Relaxed structures: F-43m CdS(110) on P63/mmc AgCoO2(10-10)

3 cells of CdS(110) on 2 of AgCoO2(10-10), with [001] along [1-210]; the film is strained by −1.6% and −2.7% in the plane and +2.4% along its normal. The learned potential PET-MAD placed the film on the substrate, for up to three pairs of terminations. DFT then relaxed up to 6 Å on each side of the interface, with the rest of the substrate held and the rest of the film rigid, and the same atoms of each slab alone.

The interface (36 Ag, 33 Cd, 36 Co, 72 O and 33 S atoms), relaxed in r2SCAN+rVV10:
210
Lattice="5.7059 0 0 0 12.2422 0 0 0 57.6" pbc="T T F"
Ag 1.428 3.066 6.593
Ag 4.281 3.066 6.593
O 1.424 0.986 6.678
O 4.277 0.986 6.678
O 1.43 5.143 6.678
O 4.283 5.143 6.678
Co 2.851 0.126 7.47
Co 5.704 0.126 7.47
Co 0.004 6.002 7.47
Co 2.857 6.002 7.47
O 1.431 7.076 8.218
O 4.284 7.076 8.218
Ag 1.428 9.185 8.183
Ag 4.281 9.185 8.183
O 1.425 11.293 8.217
O 4.277 11.293 8.217
O 2.852 0.925 9.122
O 5.705 0.925 9.122
Ag 0.001 3.063 9.059
Ag 2.854 3.063 9.059
O 0.003 5.202 9.119
O 2.856 5.202 9.119
Co 1.428 6.153 9.909
Co 4.281 6.153 9.909
Co 1.425 12.213 9.909
Co 4.278 12.213 9.909
O 0.003 7.086 10.731
O 2.856 7.086 10.731
Ag 0.002 9.183 10.693
Ag 2.854 9.183 10.693
O 0.001 11.277 10.729
O 2.853 11.277 10.729
O 1.427 0.945 11.542
O 4.28 0.945 11.542
Ag 1.427 3.061 11.531
Ag 4.28 3.061 11.531
O 1.428 5.177 11.541
O 4.281 5.177 11.541
Co 0 0 12.368
Co 2.853 0 12.368
Co 0 6.121 12.368
Co 2.853 6.121 12.368
O 1.427 7.08 13.191
O 4.279 7.08 13.191
Ag 1.427 9.182 13.191
Ag 4.279 9.182 13.191
O 1.427 11.283 13.191
O 4.279 11.283 13.191
O 0 0.959 14.015
O 2.853 0.959 14.015
Ag 0 3.061 14.015
Ag 2.853 3.061 14.015
O 0 5.162 14.015
O 2.853 5.162 14.015
Co 1.427 0 14.838
Co 4.279 0 14.838
Co 1.427 6.121 14.838
Co 4.279 6.121 14.838
O 0 7.08 15.662
O 2.853 7.08 15.662
Ag 0 9.182 15.662
Ag 2.853 9.182 15.662
O 0 11.283 15.662
O 2.853 11.283 15.662
O 1.427 0.959 16.486
O 4.279 0.959 16.486
Ag 1.427 3.061 16.486
Ag 4.279 3.061 16.486
O 1.427 5.162 16.486
O 4.279 5.162 16.486
Co 0 0 17.309
Co 2.853 0 17.309
Co 0 6.121 17.309
Co 2.853 6.121 17.309
O 1.427 7.08 18.133
O 4.279 7.08 18.133
Ag 1.427 9.182 18.133
Ag 4.279 9.182 18.133
O 1.427 11.283 18.133
O 4.279 11.283 18.133
O 0 0.959 18.956
O 2.853 0.959 18.956
Ag 0 3.061 18.956
Ag 2.853 3.061 18.956
O 0 5.162 18.956
O 2.853 5.162 18.956
Co 1.427 0 19.78
Co 4.279 0 19.78
Co 1.427 6.121 19.78
Co 4.279 6.121 19.78
O 0 7.08 20.604
O 2.853 7.08 20.604
Ag 0 9.182 20.604
Ag 2.853 9.182 20.604
O 0 11.283 20.604
O 2.853 11.283 20.604
O 1.427 0.959 21.427
O 4.279 0.959 21.427
Ag 1.427 3.061 21.427
Ag 4.279 3.061 21.427
O 1.427 5.162 21.427
O 4.279 5.162 21.427
Co 0 0 22.251
Co 2.853 0 22.251
Co 0 6.121 22.251
Co 2.853 6.121 22.251
O 1.425 7.07 23.075
O 4.281 7.068 23.081
Ag 1.424 9.182 23.071
Ag 4.277 9.181 23.085
O 1.426 11.293 23.075
O 4.281 11.295 23.081
O 0.003 0.971 23.886
O 2.854 0.974 23.881
Ag 0.001 3.06 23.925
Ag 2.851 3.06 23.916
O 0.003 5.15 23.885
O 2.854 5.147 23.881
Co 1.423 0.029 24.708
Co 4.289 0.036 24.715
Co 1.423 6.091 24.708
Co 4.289 6.084 24.715
O 0.001 7.033 25.542
O 2.861 7.027 25.487
Ag 0.013 9.181 25.529
Ag 2.819 9.181 25.532
O 0.002 11.329 25.541
O 2.861 11.334 25.486
O 1.422 0.977 26.372
O 4.29 0.989 26.389
O 1.422 5.143 26.371
O 4.29 5.13 26.388
Ag 1.427 3.06 26.461
Ag 4.271 3.059 26.455
Co 2.831 6.179 27.098
Co 2.832 12.182 27.098
Co 0.022 6.123 27.21
Co 0.022 12.237 27.211
O 1.487 7.087 27.887
O 4.23 7.1 27.871
Ag 4.238 9.18 27.853
O 1.487 11.273 27.887
O 4.23 11.259 27.87
Ag 1.431 9.18 28.013
S 0.061 1.146 29.288
S 0.062 4.969 29.288
Cd 4.239 3.058 29.611
Cd 4.429 7.006 30.071
Cd 4.426 11.351 30.07
S 5.664 9.179 30.215
Cd 1.255 1.039 31.549
Cd 1.256 5.064 31.55
S 2.802 3.051 31.643
S 2.803 6.999 31.924
S 2.803 11.347 31.925
Cd 1.585 9.172 32.051
S 0.034 1.087 33.806
Cd 4.138 3.048 33.837
S 0.034 5.009 33.806
Cd 4.293 7.048 33.961
S 5.643 9.169 33.983
Cd 4.294 11.29 33.961
Cd 1.354 1.006 36.006
S 2.835 3.047 36.005
Cd 1.354 5.087 36.006
S 2.835 7.128 36.005
Cd 1.354 9.168 36.006
S 2.835 11.209 36.005
S 5.688 1.007 38.128
Cd 4.207 3.047 38.129
S 5.688 5.088 38.128
Cd 4.207 7.127 38.129
S 5.688 9.169 38.128
Cd 4.207 11.208 38.129
Cd 1.354 1.006 40.253
S 2.835 3.047 40.252
Cd 1.354 5.087 40.253
S 2.835 7.128 40.252
Cd 1.354 9.168 40.253
S 2.835 11.209 40.252
S 5.688 1.007 42.375
Cd 4.207 3.047 42.376
S 5.688 5.088 42.375
Cd 4.207 7.127 42.376
S 5.688 9.169 42.375
Cd 4.207 11.208 42.376
Cd 1.354 1.006 44.499
S 2.835 3.047 44.498
Cd 1.354 5.087 44.499
S 2.835 7.128 44.498
Cd 1.354 9.168 44.499
S 2.835 11.209 44.498
Cd 4.254 3.058 46.565
Cd 4.254 7.138 46.565
Cd 4.254 11.219 46.565
S 0.027 1.018 46.654
S 0.027 5.099 46.654
S 0.027 9.18 46.654
S 2.84 3.07 48.664
S 2.84 7.15 48.664
S 2.84 11.231 48.664
Cd 1.365 1.029 48.852
Cd 1.365 5.109 48.852
Cd 1.365 9.19 48.852
Cd 4.642 3.073 50.356
Cd 4.642 7.154 50.356
Cd 4.642 11.234 50.356
S 0.117 1.032 51.022
S 0.117 5.112 51.022
S 0.117 9.193 51.022

The strained slab of F-43m CdS(110) alone (33 Cd and 33 S atoms), relaxed in r2SCAN+rVV10:
66
Lattice="5.7059 0 0 0 12.2422 0 0 0 34.56" pbc="T T F"
S 0.102 1.015 6.511
S 0.102 5.096 6.51
S 0.102 9.177 6.51
Cd 4.627 3.057 7.176
Cd 4.627 7.137 7.176
Cd 4.627 11.218 7.176
Cd 1.35 1.013 8.68
Cd 1.35 5.093 8.68
Cd 1.35 9.174 8.68
S 2.825 3.053 8.868
S 2.825 7.134 8.868
S 2.825 11.215 8.868
S 0.013 1.002 10.879
S 0.013 5.083 10.879
S 0.013 9.164 10.879
Cd 4.239 3.041 10.965
Cd 4.239 7.122 10.966
Cd 4.239 11.203 10.965
Cd 1.339 0.99 13.034
S 2.82 3.031 13.033
Cd 1.339 5.071 13.034
S 2.82 7.112 13.033
Cd 1.339 9.152 13.034
S 2.82 11.193 13.033
S 5.672 0.991 15.156
Cd 4.192 3.03 15.157
S 5.672 5.072 15.156
Cd 4.192 7.111 15.157
S 5.672 9.152 15.156
Cd 4.192 11.192 15.157
Cd 1.339 0.99 17.28
S 2.82 3.031 17.279
Cd 1.339 5.071 17.28
S 2.82 7.112 17.279
Cd 1.339 9.152 17.28
S 2.82 11.193 17.279
S 5.672 0.991 19.403
Cd 4.192 3.03 19.404
S 5.672 5.072 19.403
Cd 4.192 7.111 19.404
S 5.672 9.152 19.403
Cd 4.192 11.192 19.404
Cd 1.339 0.99 21.527
S 2.82 3.031 21.526
Cd 1.339 5.071 21.527
S 2.82 7.112 21.526
Cd 1.339 9.152 21.527
S 2.82 11.193 21.526
Cd 4.239 3.041 23.593
Cd 4.239 7.122 23.593
Cd 4.239 11.203 23.593
S 0.012 1.002 23.682
S 0.012 5.083 23.682
S 0.012 9.164 23.682
S 2.825 3.053 25.692
S 2.825 7.134 25.692
S 2.825 11.215 25.692
Cd 1.35 1.012 25.88
Cd 1.35 5.093 25.88
Cd 1.35 9.174 25.88
Cd 4.627 3.056 27.384
Cd 4.627 7.137 27.384
Cd 4.627 11.218 27.384
S 0.102 1.015 28.049
S 0.102 5.096 28.049
S 0.102 9.177 28.049
